Relaxed structures from a DFT study of these cases:
- a Si dangling bond (backed by three O) with added O near the interface of SiO2 on the polar faces of 4H-SiC
- a Si dangling bond (backed by three O) near the interface of SiO2 on the polar faces of 4H-SiC

They can include metastable forms and reference structures, such as a clean host or a free molecule. Learned potentials proposed many of the starting structures, and made any amorphous part.

A periodic cell (C91H7O64Si120, charge -1), relaxed in HSE06:
282
Lattice="11.0972 0 0 -0.4268 11.089 0 -0.8096 0.6209 25.9901" pbc="T T T"
C 4.075 4.608 0.496
C 4.958 1.602 0.621
C 3.181 7.611 0.641
C 7.974 1.034 0.738
C 0.98 5.284 0.73
C 6.162 6.845 0.712
C 8.272 9.025 0.694
C 10.861 0.096 0.784
C 1.895 2.362 0.767
C 10.019 3.038 0.801
C 7.042 3.874 0.792
C 9.193 6.054 0.814
C 0.189 8.275 0.816
C 5.319 9.799 0.782
C 2.329 10.544 0.767
Si 3.646 2.87 1.216
Si 2.766 5.832 1.167
Si 5.743 5.112 1.297
Si 7.86 7.312 1.345
Si 4.887 8.07 1.338
Si 1.904 8.804 1.35
Si 7.042 10.314 1.276
Si 1.469 0.643 1.389
Si 6.603 2.157 1.352
Si 0.615 3.562 1.391
Si 8.745 4.306 1.4
Si -0.217 6.569 1.443
Si 9.982 9.484 1.379
Si 4.048 11.027 1.356
Si 9.643 1.35 1.505
C 2.759 5.826 3.125
C 6.598 2.136 3.241
C 3.63 2.878 3.156
C 5.732 5.096 3.2
C 7.881 7.307 3.233
C 4.884 8.059 3.223
C 1.91 8.79 3.239
C 7.039 10.3 3.197
C 4.043 11.021 3.241
C 1.475 0.652 3.269
C 9.606 1.373 3.34
C 0.625 3.592 3.27
C 8.74 4.343 3.272
C -0.215 6.556 3.297
C 10.001 9.505 3.264
Si 5.314 3.371 3.843
Si 2.35 4.107 3.818
Si 4.453 6.327 3.825
Si 6.597 8.559 3.837
Si 6.175 0.415 3.865
Si 3.192 1.163 3.856
Si 0.215 1.879 3.925
Si 8.301 2.618 3.894
Si 10.45 4.828 3.896
Si 7.441 5.582 3.855
Si 1.504 7.056 3.852
Si 9.585 7.789 3.89
Si 3.612 9.294 3.867
Si 0.621 10.01 3.883
Si 8.729 10.736 3.904
C 5.315 3.367 5.745
C 2.347 4.11 5.732
C 7.443 5.584 5.748
C 4.456 6.33 5.73
C 1.496 7.059 5.748
C 6.592 8.554 5.738
C 6.171 0.404 5.757
C 3.187 1.159 5.761
C 0.202 1.882 5.799
C 8.297 2.618 5.774
C 10.444 4.835 5.774
C 9.585 7.793 5.772
C 3.609 9.292 5.762
C 0.621 10.015 5.778
C 8.724 10.741 5.784
Si 1.484 0.654 6.406
Si 9.578 1.381 6.39
Si 6.586 2.124 6.383
Si 3.616 2.878 6.389
Si 0.642 3.615 6.381
Si 8.727 4.348 6.376
Si 5.731 5.097 6.363
Si 2.765 5.829 6.382
Si -0.215 6.565 6.372
Si 7.865 7.316 6.366
Si 4.886 8.055 6.373
Si 1.909 8.785 6.391
Si 10.009 9.518 6.403
Si 7.015 10.265 6.402
Si 4.039 11.014 6.395
C 5.725 5.099 8.246
C -0.215 6.572 8.245
C 7.859 7.324 8.24
C 1.478 0.658 8.294
C 9.572 1.379 8.261
C 6.578 2.114 8.265
C 3.614 2.873 8.287
C 0.643 3.617 8.257
C 8.726 4.346 8.252
C 2.758 5.83 8.277
C 4.885 8.055 8.267
C 1.905 8.788 8.28
C 10.006 9.525 8.286
C 7.01 10.271 8.293
C 4.035 11.011 8.291
Si 6.987 3.842 8.847
Si 9.158 6.105 8.828
Si 7.868 0.907 8.93
Si 1.909 2.391 8.925
Si 10.036 3.095 8.851
Si 4.031 4.597 8.921
Si 1.05 5.337 8.911
Si 6.161 6.821 8.892
Si 3.187 7.555 8.917
Si 0.194 8.291 8.902
Si 8.289 9.039 8.915
Si 5.306 9.775 8.934
Si 2.334 10.514 8.923
Si -0.668 11.256 8.911
Si 4.882 1.641 8.953
C 10.043 3.083 10.707
C 6.973 3.828 10.698
C 9.153 6.11 10.672
C 7.868 0.913 10.841
C 1.903 2.403 10.825
C 4.031 4.6 10.822
C 1.045 5.335 10.814
C 6.16 6.819 10.782
C 3.188 7.558 10.816
C 0.186 8.287 10.787
C 8.28 9.042 10.81
C 5.303 9.777 10.837
C 2.331 10.519 10.809
C -0.675 11.266 10.797
C 4.876 1.641 10.883
Si 8.722 4.342 11.098
Si 1.468 0.668 11.403
Si 5.764 5.082 11.392
Si -0.267 6.553 11.396
Si 7.873 7.29 11.395
Si 1.892 8.791 11.415
Si 10.003 9.534 11.398
Si 9.578 1.416 11.461
Si 6.596 2.144 11.494
Si 3.594 2.895 11.509
Si 0.595 3.613 11.451
Si 2.757 5.836 11.455
Si 4.895 8.048 11.468
Si 7.002 10.279 11.479
Si 4.026 10.993 11.512
C 8.724 4.324 12.82
C 1.467 0.672 13.25
C 5.809 5.073 13.262
C -0.3 6.524 13.289
C 7.889 7.259 13.284
C 1.871 8.79 13.278
C 10.003 9.548 13.26
C 9.569 1.442 13.426
C 6.607 2.154 13.447
C 0.549 3.617 13.387
C 2.773 5.853 13.354
C 4.911 8.043 13.395
C 6.993 10.284 13.377
C 4.02 10.977 13.443
C 3.571 2.918 13.463
Si 10.184 4.783 13.84
Si 7.627 5.426 13.796
Si 8.346 2.872 13.893
Si 4.547 6.289 13.925
Si 1.407 7.07 13.885
Si 9.582 7.806 13.852
Si 0.609 10.038 13.866
Si 8.717 10.764 13.941
Si 3.146 1.142 13.966
Si 0.211 1.866 13.974
Si 5.338 3.416 13.978
Si 2.224 4.19 14.033
Si 6.649 8.516 13.97
Si 3.55 9.205 14.031
Si 6.142 0.417 14.138
C 8.721 4.402 15.136
H 1.222 7.163 15.324
O 4.793 6.153 15.543
O 9.516 7.936 15.479
O 0.654 10.208 15.498
O 2.923 1.032 15.585
O 0.4 1.654 15.623
O 5.512 3.656 15.59
O 1.92 4.478 15.63
O 6.972 8.548 15.592
O 3.343 8.921 15.627
O 8.732 10.499 15.563
O 5.996 0.404 15.782
Si 8.459 8.993 16.134
Si 1.495 0.539 16.197
H 8.711 4.447 16.221
Si 5.14 4.909 16.544
O 2.371 6.762 16.999
H 10.362 1.791 17.067
Si 2.327 5.159 17.057
Si 3.095 8.219 17.084
Si 6.001 0.894 17.378
O 7.405 1.72 17.447
O 3.798 4.596 17.366
O 4.835 1.991 17.689
O 6.205 5.252 17.701
O 4.558 8.045 17.714
O 8.691 8.962 17.696
O 1.157 11.485 17.775
O 9.998 1.573 17.931
O 2.077 9.083 17.98
O 1.416 4.662 18.29
Si 8.6 2.172 18.424
O 8.716 3.805 18.517
O 5.372 10.837 18.513
O 8.969 6.506 18.726
Si 1.619 10.359 18.878
Si 8.403 8.016 18.97
Si 4.44 2.442 19.205
Si 5.21 7.974 19.198
O 6.824 8.03 19.159
O 2.838 2.644 19.26
Si 5.818 5.201 19.32
Si 8.679 5.101 19.491
Si 1.805 3.795 19.617
O 5.104 3.833 19.666
O 4.901 6.458 19.731
O 0.294 10.063 19.77
O 2.832 10.815 19.795
O 8.262 1.535 19.864
O 7.209 5.233 20.137
O 4.584 9.083 20.114
Si 4.501 10.777 20.081
O 5.006 1.379 20.233
O 0.452 3.117 20.166
O 9.166 8.679 20.215
O 9.731 4.921 20.699
O 2.396 4.734 20.826
Si -0.886 9.75 20.817
Si 8.804 1.235 21.341
Si -0.513 3.699 21.321
O 9.378 11.047 21.313
O 5.058 10.711 21.718
O 9.642 2.526 21.829
O 1.097 6.765 21.789
O -0.233 9.047 22.129
Si 1.689 5.304 22.159
O 7.563 1.097 22.363
O 0.436 4.307 22.503
Si 0.208 7.664 22.788
Si 5.738 11.528 22.893
O 9.994 6.797 23.234
O 2.596 5.484 23.491
O 5.152 1.43 23.7
O 8.844 4.454 24.129
O 1.145 7.92 24.094
O 4.199 3.665 24.23
O 6.17 10.626 24.188
O 5.115 5.974 24.33
O 3.945 8.162 24.29
O 6.694 8.225 24.316
O 2.618 1.589 24.385
O 9.78 2.025 24.373
O 2.412 10.115 24.352
O 8.724 10.367 24.366
O 0.01 11.229 24.36
Si 9.612 5.866 24.486
Si 3.727 5.137 24.593
Si 4.12 2.144 24.688
Si 5.331 7.5 24.831
Si 2.457 8.559 24.78
Si 7.301 9.684 24.811
Si 1.513 11.316 24.91
Si 9.643 11.613 24.91
Si 8.796 3.111 25.063
O -0.082 5.643 25.312
O 7.432 2.144 25.35
O 8.577 6.747 25.377
H 0.996 2.986 25.664
H 6.263 4.485 25.688
H -0.64 8.849 25.713
H 4.493 10.436 25.677

A periodic cell (C91H7O64Si120, charge +1), relaxed in HSE06:
282
Lattice="11.0972 0 0 -0.4268 11.089 0 -0.8096 0.6209 25.9901" pbc="T T T"
C 4.055 4.633 0.511
C 3.166 7.625 0.631
C 7.963 1.049 0.733
C 4.931 1.633 0.654
C 0.963 5.297 0.72
C 6.154 6.863 0.706
C 8.272 9.032 0.706
C 10.849 0.114 0.774
C 1.884 2.383 0.768
C 10.01 3.05 0.798
C 7.028 3.889 0.784
C 9.185 6.065 0.802
C 0.182 8.291 0.81
C 5.303 9.818 0.785
C 2.316 10.563 0.766
Si 3.625 2.9 1.236
Si 2.75 5.856 1.172
Si 5.729 5.132 1.294
Si 4.872 8.088 1.332
Si 1.895 8.823 1.346
Si 7.03 10.329 1.271
Si 1.456 0.663 1.385
Si 6.589 2.176 1.354
Si 0.6 3.578 1.391
Si 8.732 4.318 1.393
Si -0.228 6.593 1.442
Si 7.847 7.329 1.35
Si 9.977 9.504 1.38
Si 4.03 11.046 1.364
Si 9.631 1.366 1.504
C 2.748 5.842 3.126
C 6.594 2.15 3.24
C 3.619 2.897 3.166
C 5.726 5.11 3.197
C 7.876 7.318 3.233
C 4.876 8.072 3.217
C 1.905 8.805 3.235
C 7.034 10.313 3.192
C 4.034 11.035 3.244
C 1.468 0.668 3.266
C 9.601 1.387 3.339
C 0.618 3.608 3.268
C 8.734 4.357 3.266
C -0.222 6.571 3.292
C 9.999 9.521 3.262
Si 5.306 3.388 3.843
Si 2.34 4.126 3.822
Si 4.445 6.342 3.822
Si 6.588 8.574 3.834
Si 6.168 0.429 3.863
Si 3.183 1.18 3.858
Si 0.209 1.895 3.924
Si 8.296 2.633 3.891
Si 10.442 4.844 3.893
Si 7.434 5.595 3.854
Si 1.498 7.075 3.852
Si 9.579 7.807 3.89
Si 3.605 9.309 3.866
Si 0.617 10.027 3.882
Si 8.723 10.751 3.9
C 5.313 3.379 5.742
C 2.345 4.124 5.733
C 7.442 5.594 5.744
C 4.453 6.342 5.725
C 1.495 7.072 5.746
C 6.59 8.564 5.732
C 6.17 0.414 5.753
C 3.185 1.171 5.76
C 0.202 1.895 5.797
C 8.296 2.63 5.77
C 10.443 4.848 5.77
C 9.585 7.806 5.769
C 3.608 9.303 5.759
C 0.623 10.028 5.775
C 8.724 10.752 5.78
Si 1.484 0.666 6.404
Si 9.58 1.393 6.385
Si 6.586 2.134 6.377
Si 3.614 2.889 6.387
Si 0.642 3.626 6.381
Si 8.729 4.359 6.371
Si 5.73 5.108 6.359
Si 2.764 5.841 6.382
Si -0.213 6.576 6.37
Si 7.866 7.325 6.36
Si 4.886 8.064 6.369
Si 1.91 8.796 6.389
Si 10.013 9.529 6.399
Si 7.016 10.275 6.396
Si 4.039 11.023 6.391
C 8.731 4.357 8.247
C 5.726 5.112 8.24
C -0.21 6.582 8.243
C 7.862 7.333 8.233
C 1.481 0.671 8.291
C 9.577 1.39 8.256
C 6.58 2.125 8.257
C 3.614 2.885 8.283
C 0.647 3.628 8.258
C 2.761 5.842 8.277
C 4.887 8.064 8.262
C 1.909 8.797 8.277
C 10.012 9.536 8.28
C 7.014 10.279 8.284
C 4.036 11.021 8.285
Si 6.993 3.854 8.835
Si 9.166 6.114 8.824
Si 7.876 0.915 8.919
Si 4.884 1.649 8.944
Si 1.914 2.399 8.928
Si 10.043 3.104 8.851
Si 4.036 4.606 8.92
Si 1.057 5.345 8.914
Si 6.166 6.83 8.889
Si 3.192 7.564 8.919
Si 0.202 8.299 8.902
Si 8.299 9.044 8.905
Si 5.311 9.782 8.925
Si 2.335 10.521 8.918
Si -0.66 11.265 8.91
C 10.056 3.09 10.709
C 6.982 3.846 10.68
C 9.164 6.122 10.667
C 7.879 0.922 10.822
C 1.91 2.411 10.828
C 4.039 4.609 10.821
C 1.054 5.342 10.817
C 6.166 6.831 10.779
C 3.195 7.567 10.818
C 0.194 8.294 10.786
C 8.295 9.045 10.793
C 5.309 9.784 10.823
C 2.329 10.524 10.8
C -0.667 11.275 10.795
C 4.879 1.651 10.867
Si 8.726 4.36 11.092
Si 1.471 0.678 11.412
Si 5.769 5.096 11.391
Si -0.259 6.562 11.402
Si 7.879 7.301 11.391
Si 1.895 8.801 11.422
Si 10.011 9.544 11.398
Si 7.017 10.282 11.447
Si 9.585 1.427 11.464
Si 6.604 2.165 11.458
Si 3.6 2.906 11.514
Si 0.603 3.624 11.466
Si 2.764 5.846 11.463
Si 4.9 8.062 11.473
Si 4.02 11 11.489
C 8.748 4.329 12.812
C 1.48 0.676 13.261
C 5.825 5.077 13.259
C -0.282 6.527 13.294
C 7.905 7.262 13.277
C 1.878 8.793 13.286
C 10.019 9.555 13.258
C 7.022 10.277 13.328
C 9.586 1.448 13.428
C 6.625 2.173 13.378
C 0.565 3.622 13.403
C 2.788 5.858 13.359
C 4.923 8.051 13.404
C 4.021 10.976 13.402
C 3.585 2.923 13.468
Si 7.64 5.433 13.796
Si 9.598 7.812 13.848
Si 8.355 2.88 13.881
Si 10.195 4.791 13.85
Si 4.56 6.294 13.933
Si 1.422 7.073 13.904
Si 0.618 10.046 13.887
Si 8.73 10.771 13.936
Si 6.168 0.428 13.98
Si 3.162 1.147 13.97
Si 0.227 1.871 14.001
Si 5.357 3.416 13.97
Si 6.667 8.524 13.969
Si 3.552 9.211 14.043
Si 2.238 4.202 14.06
C 8.719 4.408 15.13
H 1.256 7.149 15.349
O 4.812 6.148 15.546
O 9.545 7.941 15.47
O 0.664 10.216 15.522
O 6.057 0.446 15.587
O 2.951 1.02 15.591
O 0.434 1.658 15.649
O 5.56 3.633 15.582
O 7.004 8.557 15.587
O 3.302 8.929 15.64
O 8.742 10.506 15.557
O 1.937 4.507 15.653
Si 8.497 8.998 16.137
Si 1.528 0.539 16.228
H 8.698 4.449 16.215
Si 5.19 4.9 16.532
H 10.409 1.797 17.118
Si 2.397 5.129 17.102
O 2.468 6.741 17.069
Si 3.082 8.242 17.121
Si 6.224 0.751 17.161
O 7.455 1.78 17.308
O 3.855 4.492 17.327
O 6.247 5.277 17.673
O 4.553 8.238 17.747
O 8.777 8.939 17.694
O 4.891 1.459 17.758
O 1.221 11.484 17.82
O 6.094 10.413 17.866
O 10.01 1.541 17.956
O 2.071 9.088 18.056
O 1.508 4.597 18.337
Si 8.6 2.163 18.384
O 8.712 3.782 18.495
Si 5.584 9.075 18.643
O 8.941 6.474 18.701
Si 8.394 7.98 18.939
Si 1.477 10.309 18.94
O 6.792 8.088 19.035
Si 4.545 2.231 19.151
O 2.977 2.6 19.269
Si 5.826 5.074 19.285
O 5.471 3.497 19.412
Si 8.669 5.071 19.48
Si 1.882 3.709 19.659
O 0.065 10.019 19.653
O 8.16 1.465 19.776
O 4.664 6.042 19.762
O 4.869 9.578 19.981
O 7.205 5.225 20.131
O 0.515 3.01 20.184
O 2.507 10.652 20.157
O 4.942 1.177 20.302
O 9.059 8.579 20.267
O 9.762 4.848 20.644
Si 4.054 10.771 20.664
Si 10.089 9.689 20.811
O 2.418 4.618 20.907
Si 8.668 1.164 21.271
Si -0.528 3.6 21.284
O 9.237 10.973 21.304
O 9.536 2.455 21.738
O 1.054 6.695 21.768
O -0.236 9.025 22.075
O 7.35 0.932 22.209
Si 1.641 5.237 22.178
O 4.511 10.679 22.221
O 0.384 4.226 22.495
Si 0.197 7.641 22.753
Si 5.621 11.524 23.052
O 9.97 6.804 23.221
O 2.507 5.487 23.532
O 5.227 1.56 23.849
O 8.821 4.468 24.131
O 1.139 7.926 24.051
O 4.129 3.702 24.246
O 9.756 2.035 24.339
O 5.07 5.994 24.329
O 3.935 8.192 24.286
O 6.682 8.242 24.306
O 6.162 10.65 24.295
O 2.622 1.592 24.385
O 2.385 10.123 24.352
O 8.712 10.376 24.358
O -0.002 11.251 24.351
Si 9.589 5.881 24.473
Si 3.673 5.174 24.602
Si 4.082 2.203 24.75
Si 5.315 7.516 24.821
Si 2.436 8.566 24.762
Si 7.311 9.676 24.834
Si 1.499 11.328 24.909
Si 9.63 11.63 24.895
Si 8.793 3.124 25.058
O -0.107 5.675 25.312
O 7.444 2.144 25.357
O 8.563 6.769 25.375
H 0.993 3.013 25.663
H 6.247 4.497 25.679
H -0.646 8.865 25.706
H 4.466 10.45 25.683
